Relaxed crystal structures

Ag8TiS6 (Pna21), relaxed in r2SCAN+rVV10:
{"group": "Pna2_1", "cell": {"a": 15.039, "b": 7.418, "c": 10.567}, "sites": [["Ag", "4a", 0.017, -0.0037, 0], ["Ag", "4a", 0.0448, 0.2185, 0.2276], ["Ag", "4a", 0.0862, 0.6149, 0.5562], ["Ag", "4a", 0.0879, 0.5734, 0.9018], ["Ag", "4a", 0.1303, 0.2333, 0.7566], ["Ag", "4a", 0.2249, 1.0123, 0.9433], ["Ag", "4a", 0.233, 0.8813, 0.5558], ["Ag", "4a", 0.24, 0.5596, 0.7258], ["Ti", "4a", 0.1254, 0.7383, 0.2308], ["S", "4a", 0.0008, 0.7087, 0.1098], ["S", "4a", 0.127, -0.018, 0.3635], ["S", "4a", 0.1264, 0.8125, 0.7454], ["S", "4a", 0.1139, 0.2657, -0.0065], ["S", "4a", 0.1228, 0.4803, 0.3447], ["S", "4a", 0.2445, 0.7395, 0.0967]]}

InGaS3 (Cmc21), relaxed in r2SCAN:
{"group": "Cmc2_1", "cell": {"a": 3.774, "b": 19.832, "c": 6.185}, "sites": [["In", "4a", 0, 0.1688, 0], ["Ga", "4a", 0, 0.3818, 0.0558], ["S", "4a", 0, 0.0698, 0.7056], ["S", "4a", 0, 0.2793, 0.2405], ["S", "4a", 0, 0.3926, 0.6958]]}

Tl2S (R3), relaxed in r2SCAN+rVV10:
{"group": "R3", "cell": {"a": 12.185, "c": 18.175}, "sites": [["Tl", "9b", 0.0758, 0.8754, 0], ["Tl", "9b", 0.0918, 0.5611, 0.9788], ["Tl", "9b", 0.0926, 0.5666, 0.3093], ["Tl", "9b", 0.197, 0.4231, 0.8488], ["Tl", "9b", 0.202, 0.0775, 0.8268], ["Tl", "9b", 0.2041, 0.0809, 0.4933], ["S", "3a", 0, 0, 0.1147], ["S", "3a", 0, 0, 0.3818], ["S", "3a", 0, 0, 0.7142], ["S", "9b", 0.0021, 0.6601, 0.1021], ["S", "9b", 0.0074, 0.3413, 0.7239]]}
